Relaxed structures from a DFT study of N on O's site in amorphous InGaZnO4

They can include metastable forms and reference structures, such as a clean host or a free molecule. Learned potentials proposed many of the starting structures, and made any amorphous part.

A periodic cell (Ga24In24NO95Zn24, charge -1), relaxed in HSE06:
168
Lattice="12.9318 0 0 0 12.9318 0 0 0 12.9318" pbc="T T T"
O 10.536 7.823 0.018
O 11.084 1.669 0.086
O 4.635 8.631 0.114
In 7.725 3.505 0.176
Zn 2.754 8.981 0.179
In 6.398 7.164 0.332
Zn 11.189 6.079 0.432
O 0.195 6.345 0.393
O 7.89 1.4 0.513
O 1.63 11.901 0.465
O 2.494 1.591 0.614
Ga 3.322 5.475 0.69
O 7.794 5.566 0.679
O 4.995 0.956 0.858
Ga 1.421 3.064 0.865
O 1.095 9.144 0.991
Ga 0.25 10.817 1.031
In 5.579 10.191 1.185
O 4.959 5.869 1.286
In 11.013 3.27 1.528
Ga 8.653 11.583 1.576
Ga 0.624 7.542 1.738
Zn 2.732 12.823 1.718
O 2.204 4.446 1.808
Zn 10.446 8.616 1.77
O 6.83 8.646 1.862
O 6.831 11.808 1.918
O 0.018 2.628 1.953
O 8.944 3.351 1.987
O 10.858 5.334 2.249
O 4.071 11.328 2.311
O 9.533 10.188 2.384
In 8.74 5.47 2.532
O 9.612 12.875 2.495
O 1.936 6.791 2.746
O 12.591 11.05 2.745
In 8.418 1.528 2.835
O 12.165 8.108 2.83
In 5.309 0.124 2.931
Zn 5.355 5.442 3.055
O 9.389 7.443 3.089
O 6.457 1.788 3.298
O 3.084 0.74 3.385
Zn 10.848 11.63 3.441
Ga 1.512 5.074 3.454
In 8.003 8.953 3.534
O 2.394 9.183 3.683
Ga 12.919 2.346 3.803
O 11.129 2.743 3.835
O 7.138 5.05 3.77
Zn 0.431 9.634 3.818
Zn 3.228 2.579 3.916
O 4.535 3.882 4.03
In 11.169 6.57 3.992
Ga 3.668 10.497 3.956
O 4.66 6.907 4.131
O 1.485 3.329 4.192
O 5.354 9.781 4.21
Ga 2.895 7.527 4.341
O 12.847 5.433 4.445
O 0.274 0.732 4.615
In 6.405 3.18 4.852
O 9.49 5.184 4.945
Ga 2.009 0.233 4.958
O 8.558 2.235 4.993
O 2.389 5.801 5.048
O 8.22 10.328 5.003
O 5.37 12.471 4.967
Ga 10.023 3.366 5.136
O 2.653 11.475 5.145
O 7.211 7.601 5.234
Ga 5.391 8.265 5.272
O 10.684 11.931 5.333
Zn 6.495 11.013 5.536
Zn 4.26 5.274 5.58
Ga 7.554 5.754 5.583
O 0.282 9.534 5.717
O 3.045 1.494 5.877
O 11.25 7.207 5.987
Ga 0.859 5.368 6.076
O 3.683 8.176 6.059
Zn 12.106 12.828 6.203
N 6.07 4.814 6.284
Ga 9.396 11.083 6.393
Zn 8.065 1.187 6.608
Zn 1.577 10.694 6.605
In 4.789 0.559 6.652
O 6.277 2.018 6.678
Ga 12.629 8.179 6.736
O 7.807 12.164 6.818
O 10.496 3.563 6.88
O 0.564 3.748 6.869
O 5.969 9.358 6.885
O 0.954 12.577 6.982
In 10.362 5.677 7.084
In 7.838 8.367 7.204
O 9.563 9.38 7.192
O 3.347 4.512 7.257
O 8.406 6.213 7.299
O 0.803 6.731 7.287
In 2.31 2.715 7.365
In 5.334 3.733 7.946
In 4.162 8.991 7.963
O 11.719 1.086 8.114
O 10.306 11.647 8.063
O 2.432 10.066 8.17
O 4.134 1.938 8.349
In 12.052 3.251 8.311
O 5.134 12.389 8.37
O 12.378 8.727 8.47
O 8.526 1.134 8.654
O 11.527 5.324 8.723
Zn 2.838 5.736 8.687
Zn 10.708 9.806 8.742
In 7.143 12.32 8.84
Ga 10.215 0.314 8.921
In 0.592 0.181 8.955
O 1.247 2.286 9.113
Zn 12.788 6.685 9.132
O 3.377 7.446 9.128
O 7.315 7.787 9.117
Zn 7.771 5.894 9.253
O 6.704 4.156 9.541
In 1.163 9.522 9.691
Ga 4.44 0.697 9.751
O 4.005 4.396 9.786
O 0.079 11.284 9.806
O 5.119 9.401 9.945
O 7.73 10.73 9.926
Zn 7.529 2.323 10.006
O 11.255 3.014 10.232
O 1.323 5.428 10.187
Ga 6.911 9.122 10.306
O 3.102 12.365 10.283
O 6.291 0.755 10.475
O 9.256 5.863 10.524
O 10.195 9.329 10.586
In 2.266 3.508 10.656
O 10.223 12.769 10.724
O 0.187 7.877 10.836
Zn 4.106 10.811 10.936
Ga 10.055 4.276 10.971
Ga 5.402 4.585 10.958
In 4.122 7.776 11.013
O 0.157 0.695 11.108
O 3.572 1.777 11.133
O 2.652 9.464 11.205
Zn 9.237 10.914 11.157
O 8.721 3.013 11.334
Zn 11.956 11.974 11.296
O 5.589 6.334 11.408
Zn 9.221 7.631 11.407
Ga 12.149 2.261 11.659
Ga 1.058 6.489 11.701
Zn 11.708 8.925 11.783
In 2.071 0.315 11.859
O 7.516 8.44 11.902
O 0.707 3.259 12.105
O 5.848 3.305 12.216
O 5.38 11.292 12.327
Zn 9.49 0.838 12.377
O 3.34 3.993 12.507
O 2.711 6.814 12.457
In 6.524 0.025 12.626
O 10.874 4.39 12.603
O 11.904 10.664 12.675
O 8.582 11.872 12.694
Ga 4.272 2.35 12.81
